Relaxed structures: Ibam Ba2ZnAs2(110) on I-42d CuPN2(110)

2 cells of Ba2ZnAs2(110) on 4 of CuPN2(110), with [001] along [1-10]; the film is strained by +1.6% and −3.8% in the plane and +0.9% along its normal. The learned potential PET-MAD placed the film on the substrate, for up to three pairs of terminations. DFT then relaxed up to 6 Å on each side of the interface, with the rest of the substrate held and the rest of the film rigid, and the same atoms of each slab alone.

The interface (32 As, 32 Ba, 48 Cu, 96 N, 48 P and 16 Zn atoms), relaxed in r2SCAN+rVV10:
272
Lattice="3.9928 4.8645 0 -11.8529 9.729 0 0 0 57.6" pbc="T T F"
N -3.778 3.248 7.203
N 1.181 3.248 7.203
N -9.705 8.113 7.203
N -4.745 8.113 7.203
Cu -0.231 2.076 7.495
Cu -6.157 6.941 7.495
Cu -1.198 6.941 7.495
Cu -7.124 11.805 7.495
N -1.915 5.206 7.97
N 3.045 5.206 7.97
N -7.841 10.071 7.97
N -2.881 10.071 7.97
P -3.369 4.457 8.059
P 1.591 4.457 8.059
P -9.295 9.322 8.059
P -4.336 9.322 8.059
Cu -2.926 2.503 9.006
Cu 2.034 2.503 9.006
N -4.38 5.368 9.001
N 0.58 5.368 9.001
Cu -8.852 7.367 9.006
Cu -3.893 7.367 9.006
N -10.306 10.232 9.001
N -5.346 10.232 9.001
P -0.975 4.859 9.274
P 3.985 4.859 9.274
P -6.902 9.724 9.274
P -1.942 9.724 9.274
N -1.06 3.24 9.54
N -6.987 8.104 9.54
N -2.027 8.104 9.54
N -7.954 12.969 9.54
N -0.592 0.812 10.595
N -6.518 5.677 10.595
N -1.558 5.677 10.595
N -7.485 10.541 10.595
P -0.482 2.437 10.836
Cu -3.45 4.848 10.819
Cu 1.509 4.848 10.819
P -6.408 7.302 10.836
P -1.449 7.302 10.836
Cu -9.377 9.713 10.819
Cu -4.417 9.713 10.819
P -7.375 12.166 10.836
N 1.1 2.829 11.069
N -4.826 7.694 11.069
N 0.133 7.694 11.069
N -5.793 12.558 11.069
N -1.385 2.841 12.156
N -7.312 7.706 12.156
N -2.352 7.706 12.156
N -8.278 12.57 12.156
Cu 0 0 12.389
P -2.963 2.432 12.389
P 1.996 2.432 12.389
Cu -5.927 4.865 12.389
Cu -0.967 4.865 12.389
P -8.89 7.297 12.389
P -3.93 7.297 12.389
Cu -6.893 9.729 12.389
N -4.018 5.679 12.656
N 0.941 5.679 12.656
N -9.945 10.543 12.656
N -4.985 10.543 12.656
N -3.535 3.246 13.696
N 1.425 3.246 13.696
N -9.461 8.111 13.696
N -4.502 8.111 13.696
Cu -0.483 2.432 13.963
P -3.447 4.864 13.963
P 1.513 4.865 13.963
Cu -6.41 7.297 13.963
Cu -1.45 7.297 13.963
P -9.373 9.729 13.963
P -4.413 9.729 13.963
Cu -7.377 12.161 13.963
N -1.877 5.267 14.229
N 3.083 5.267 14.229
N -7.803 10.131 14.229
N -2.844 10.131 14.229
N -4.356 5.267 15.27
N 0.603 5.267 15.27
N -10.283 10.131 15.27
N -5.323 10.131 15.27
P 0 0 15.536
Cu -2.963 2.432 15.536
Cu 1.996 2.432 15.536
P -5.926 4.864 15.536
P -0.967 4.865 15.536
Cu -8.89 7.297 15.536
Cu -3.93 7.297 15.536
P -6.893 9.729 15.536
N -1.055 3.246 15.802
N -6.982 8.111 15.802
N -2.022 8.111 15.802
N -7.948 12.975 15.802
N -0.572 0.814 16.843
N -6.498 5.678 16.843
N -1.539 5.679 16.843
N -7.465 10.543 16.843
P -0.483 2.432 17.109
Cu -3.447 4.864 17.109
Cu 1.513 4.865 17.109
P -6.41 7.297 17.109
P -1.45 7.297 17.109
Cu -9.373 9.729 17.109
Cu -4.413 9.729 17.109
P -7.377 12.161 17.109
N 1.087 2.834 17.376
N -4.84 7.699 17.376
N 0.12 7.699 17.376
N -5.807 12.563 17.376
N -1.393 2.834 18.416
N -7.32 7.699 18.416
N -2.36 7.699 18.416
N -8.287 12.563 18.416
Cu 0 0 18.683
P -2.963 2.432 18.683
P 1.996 2.432 18.683
Cu -5.926 4.864 18.683
Cu -0.967 4.865 18.683
P -8.89 7.297 18.683
P -3.93 7.297 18.683
Cu -6.893 9.729 18.683
N -4.018 5.679 18.949
N 0.941 5.679 18.949
N -9.945 10.543 18.949
N -4.985 10.543 18.949
N -3.535 3.246 19.99
N 1.425 3.246 19.99
N -9.461 8.111 19.99
N -4.502 8.111 19.99
P -9.352 9.73 20.248
Cu -7.372 12.167 20.249
Cu -0.484 2.446 20.252
P -3.45 4.872 20.267
P 1.51 4.868 20.26
Cu -6.406 7.307 20.27
Cu -1.455 7.312 20.281
P -4.402 9.733 20.261
N -1.869 5.272 20.508
N 3.086 5.274 20.502
N -7.784 10.143 20.511
N -2.825 10.136 20.496
N -4.338 5.265 21.578
N 0.602 5.259 21.583
N -10.265 10.138 21.552
N -5.298 10.159 21.57
P -5.918 4.881 21.83
P -0.991 4.869 21.843
Cu 1.032 7.276 21.844
P -11.841 9.734 21.811
P -6.863 9.741 21.829
Cu -9.828 12.146 21.8
Cu -8.908 7.316 21.878
Cu -3.964 7.282 21.892
N -1.075 3.24 22.082
N -6.987 8.129 22.083
N -2.053 8.117 22.099
N -7.942 12.98 22.069
N -0.538 0.792 23.119
N -6.489 5.718 23.093
N -1.592 5.654 23.145
N -7.431 10.553 23.141
P -0.482 2.409 23.395
P -6.387 7.343 23.43
P -1.553 7.272 23.439
P -7.345 12.192 23.4
Cu 1.575 4.824 23.517
Cu -9.31 9.77 23.456
N 1.072 2.881 23.649
N 0.042 7.726 23.721
N -4.834 7.821 23.689
Cu -4.5 9.795 23.691
Cu -3.384 4.854 23.764
N -5.819 12.701 23.754
P 1.149 6.725 24.439
P -9.758 11.683 24.607
N -1.454 2.721 24.687
N -7.319 7.637 24.72
P -4.767 11.663 24.745
N -8.291 12.474 24.708
N -2.407 7.672 24.772
Cu -1.941 9.64 24.86
P -4.033 7.25 25.132
N 0.704 5.505 25.33
N -4.291 5.662 25.304
Cu -1.138 4.729 25.483
Cu -10.979 9.378 25.625
N -10.272 11.122 25.989
Ba -7.468 10.021 26.176
N -5.28 11.547 26.277
Ba -0.152 8.202 26.824
Cu -4.784 8.194 26.96
As -5.987 12.905 27.419
Ba 0.875 3.398 27.563
As -1.883 5.492 27.613
Ba -7.258 6.003 27.951
As 2.128 6.32 28.926
As -5.81 8.846 28.942
Zn -8.375 8.885 29.272
Zn -6.486 11.269 29.316
Zn -2.143 3.834 29.426
Zn -0.28 6.147 29.406
As -0.899 8.813 29.943
As -8.934 11.259 29.936
Ba -3.442 6.839 30.282
Ba -7.499 14.182 30.403
As -4.917 12.107 31.198
As -1.01 4.831 31.441
Ba 1.064 7.188 32.112
Ba -6.858 9.62 32.112
Ba 1.382 2.842 32.785
Ba -2.548 10.139 32.785
As 3.458 5.22 33.616
As -4.465 7.652 33.616
Ba -1.9 5.546 34.513
Ba -5.83 12.842 34.513
As -0.5 8.446 34.951
As -8.422 10.879 34.951
Zn 0.945 1.155 35.544
Zn -4.961 6.029 35.532
Zn -2.985 8.452 35.544
Zn -8.891 13.326 35.532
As 0.48 3.608 36.116
As -3.45 10.904 36.116
Ba 1.879 6.507 36.562
Ba -6.044 8.939 36.562
As -3.477 6.831 37.459
As -7.407 14.128 37.459
Ba -1.398 9.209 38.29
Ba -9.321 11.642 38.29
Ba -1.08 4.863 38.963
Ba -5.01 12.16 38.963
As 0.996 7.241 39.794
As -6.927 9.673 39.794
Ba 3.56 5.135 40.691
Ba -4.363 7.567 40.691
As 0.968 3.171 41.13
As -2.962 10.468 41.13
Zn -1.518 3.176 41.722
Zn 0.5 5.618 41.711
Zn -7.423 8.05 41.711
Zn -5.448 10.473 41.722
As -1.983 5.629 42.294
As -5.913 12.925 42.294
Ba -0.584 8.528 42.74
Ba -8.507 10.96 42.74
As 1.983 6.42 43.638
As -5.939 8.852 43.638
Ba 0.07 3.934 44.469
Ba -3.861 11.231 44.469
Ba -3.543 6.884 45.142
Ba -7.473 14.181 45.142
As -1.494 9.276 45.944
As -9.417 11.708 45.944
Ba 1.144 7.115 46.956
Ba -6.779 9.547 46.956
As -1.457 5.179 47.358
As -5.387 12.476 47.358
Zn -3.986 5.151 47.823
Zn -1.925 7.66 47.823
Zn -9.848 10.092 47.823
Zn -7.916 12.448 47.823
As 3.498 5.179 48.432
As -4.424 7.611 48.432
Ba 0.932 3.21 48.904
Ba -2.998 10.507 48.904
As -0.516 8.478 49.775
As -8.438 10.91 49.775
Ba -2.513 6.045 50.469
Ba -6.443 13.341 50.469

The strained slab of Ibam Ba2ZnAs2(110) alone (32 As, 32 Ba and 16 Zn atoms), relaxed in r2SCAN+rVV10:
80
Lattice="3.9928 4.8645 0 -11.8529 9.729 0 0 0 38.4" pbc="T T F"
Ba 0.016 8.06 7.372
Ba -7.91 10.495 7.373
As -1.971 5.62 8.055
As -5.901 12.917 8.055
Ba 0.508 3.584 8.94
Ba -3.42 10.88 8.933
As 1.947 6.475 9.396
As -5.976 8.907 9.393
Zn -2.489 4.061 9.996
Zn -0.543 6.432 9.997
Zn -8.463 8.863 9.996
Zn -6.416 11.356 9.995
As -1.032 8.919 10.463
As -8.954 11.351 10.464
Ba -3.613 6.966 10.825
Ba -7.541 14.261 10.825
As -0.989 4.814 11.888
As -4.917 12.109 11.887
Ba 1.067 7.199 12.685
Ba -6.856 9.631 12.685
Ba 1.385 2.853 13.358
Ba -2.545 10.15 13.358
As 3.461 5.231 14.189
As -4.462 7.663 14.189
Ba -1.897 5.557 15.085
Ba -5.827 12.853 15.085
As -0.497 8.457 15.524
As -8.42 10.889 15.524
Zn 0.948 1.166 16.117
Zn -4.958 6.04 16.105
Zn -2.982 8.463 16.117
Zn -8.888 13.337 16.105
As 0.483 3.619 16.689
As -3.447 10.915 16.689
Ba 1.882 6.518 17.135
Ba -6.041 8.95 17.135
As -3.474 6.842 18.032
As -7.404 14.139 18.032
Ba -1.395 9.22 18.863
Ba -9.318 11.653 18.863
Ba -1.077 4.874 19.536
Ba -5.007 12.171 19.536
As 0.998 7.252 20.367
As -6.924 9.684 20.367
Ba 3.563 5.146 21.264
Ba -4.36 7.578 21.264
As 0.971 3.182 21.703
As -2.959 10.479 21.703
Zn -1.515 3.187 22.295
Zn 0.503 5.629 22.284
Zn -7.42 8.061 22.284
Zn -5.445 10.484 22.295
As -1.98 5.64 22.867
As -5.91 12.937 22.867
Ba -0.581 8.539 23.313
Ba -8.504 10.972 23.313
As 1.986 6.431 24.211
As -5.937 8.863 24.211
Ba 0.073 3.945 25.042
Ba -3.858 11.242 25.042
Ba -3.54 6.895 25.715
Ba -7.47 14.192 25.715
As -1.491 9.287 26.517
As -9.414 11.719 26.517
Ba 1.147 7.126 27.529
Ba -6.776 9.558 27.529
As -1.454 5.19 27.931
As -5.384 12.487 27.931
Zn -3.983 5.162 28.396
Zn -1.922 7.671 28.396
Zn -9.845 10.103 28.396
Zn -7.913 12.459 28.396
As 3.501 5.19 29.005
As -4.421 7.622 29.005
Ba 0.935 3.221 29.477
Ba -2.995 10.518 29.477
As -0.513 8.489 30.348
As -8.436 10.921 30.348
Ba -2.51 6.056 31.042
Ba -6.44 13.352 31.042
